Relaxed surfaces of NdNiCuSi2 (I-4m2)

Miller indices refer to the conventional cell with roughly a = 4.1 Å, c = 9.8 Å. A slab's termination, or an adsorbate's site, needn't be the most stable one. Unless it was free, the lattice is the bulk crystal's, which may come from another functional.

A (001) slab (4 Cu, 4 Nd, 4 Ni and 8 Si atoms), relaxed in RPBE with the first 6 atoms held:
20
Lattice="4.0988 0 0 0 8.1977 0 0 0 25.3901" pbc="T T F"
Si 0 0 11.461
Si 0 4.099 11.461
Nd 2.049 2.049 12.695
Nd 2.049 6.148 12.695
Si 0 0 13.929
Si 0 4.099 13.929
Nd 0 0 8.045
Si 2.049 2.042 9.023
Si 2.049 6.156 9.023
Cu 0 2.11 10.228
Ni 2.049 4.099 10.195
Cu 0 6.087 10.228
Ni 2.049 0 10.273
Cu 2.049 0 15.037
Ni 0 2.105 15.2
Cu 2.049 4.099 15.212
Ni 0 6.092 15.2
Si 2.049 1.981 16.367
Si 2.049 6.217 16.367
Nd 0 0 17.385

A (001) slab with N added as an adsorbate (8 Cu, 1 N, 8 Nd, 8 Ni and 16 Si atoms), relaxed in RPBE with the first 26 atoms held:
41
Lattice="8.1977 0 0 0 8.1977 0 0 0 25.3901" pbc="T T F"
Nd 0 0 6.795
Nd 4.099 0 6.795
Si 2.049 2.042 7.773
Si 6.148 2.042 7.773
Si 2.049 6.156 7.773
Si 6.148 6.156 7.773
Ni 2.049 4.099 8.945
Ni 6.148 4.099 8.945
Ni 2.049 0 9.023
Ni 6.148 0 9.023
Cu 0 2.11 8.978
Cu 4.099 2.11 8.978
Cu 0 6.087 8.978
Cu 4.099 6.087 8.978
Si 0 0 10.211
Si 4.099 0 10.211
Si 0 4.099 10.211
Si 4.099 4.099 10.211
Nd 2.049 2.049 11.445
Nd 6.148 2.049 11.445
Nd 2.049 6.148 11.445
Nd 6.148 6.148 11.445
Si 0 0 12.679
Si 4.099 0 12.679
Si 0 4.099 12.679
Si 4.099 4.099 12.679
Cu 2.049 0.045 13.772
Cu 6.148 8.168 13.82
Ni 0.014 2.078 13.942
Ni 4.085 2.078 13.942
Cu 2.049 4.119 13.954
Cu 6.148 4.067 13.969
Ni 4.11 6.1 13.952
Ni 8.187 6.1 13.952
Si 6.148 1.966 15.122
Si 2.049 6.204 15.075
Si 6.148 6.185 15.122
Si 2.049 2.075 15.157
Nd 0.097 0.084 16.254
Nd 4.002 0.084 16.254
N 2.049 1.285 16.699

A (001) slab with N added as an adsorbate (8 Cu, 1 N, 8 Nd, 8 Ni and 16 Si atoms), relaxed in RPBE with the first 26 atoms held:
41
Lattice="8.1977 0 0 0 8.1977 0 0 0 25.3901" pbc="T T F"
Nd 0 0 6.755
Nd 4.099 0 6.755
Si 2.049 1.981 7.773
Si 6.148 1.981 7.773
Si 2.049 6.217 7.773
Si 6.148 6.217 7.773
Ni 0 2.105 8.94
Ni 4.099 2.105 8.94
Cu 2.049 4.099 8.928
Cu 6.148 4.099 8.928
Ni 0 6.092 8.94
Ni 4.099 6.092 8.94
Cu 2.049 0 9.103
Cu 6.148 0 9.103
Si 0 0 10.211
Si 4.099 0 10.211
Si 0 4.099 10.211
Si 4.099 4.099 10.211
Nd 2.049 2.049 11.445
Nd 6.148 2.049 11.445
Nd 2.049 6.148 11.445
Nd 6.148 6.148 11.445
Si 0 0 12.679
Si 4.099 0 12.679
Si 0 4.099 12.679
Si 4.099 4.099 12.679
Ni 6.148 0.025 13.815
Cu 4.115 2.084 13.906
Cu 8.182 2.084 13.906
Cu 0.007 6.11 13.922
Cu 4.092 6.11 13.922
Ni 2.049 8.126 13.871
Ni 2.049 4.065 13.968
Ni 6.148 4.122 13.953
Si 2.049 1.976 15.1
Si 2.049 6.133 15.123
Si 6.148 6.145 15.1
Si 6.148 2.142 15.164
Nd 4.224 0.076 16.241
Nd 8.072 0.076 16.241
N 6.148 1.323 16.69
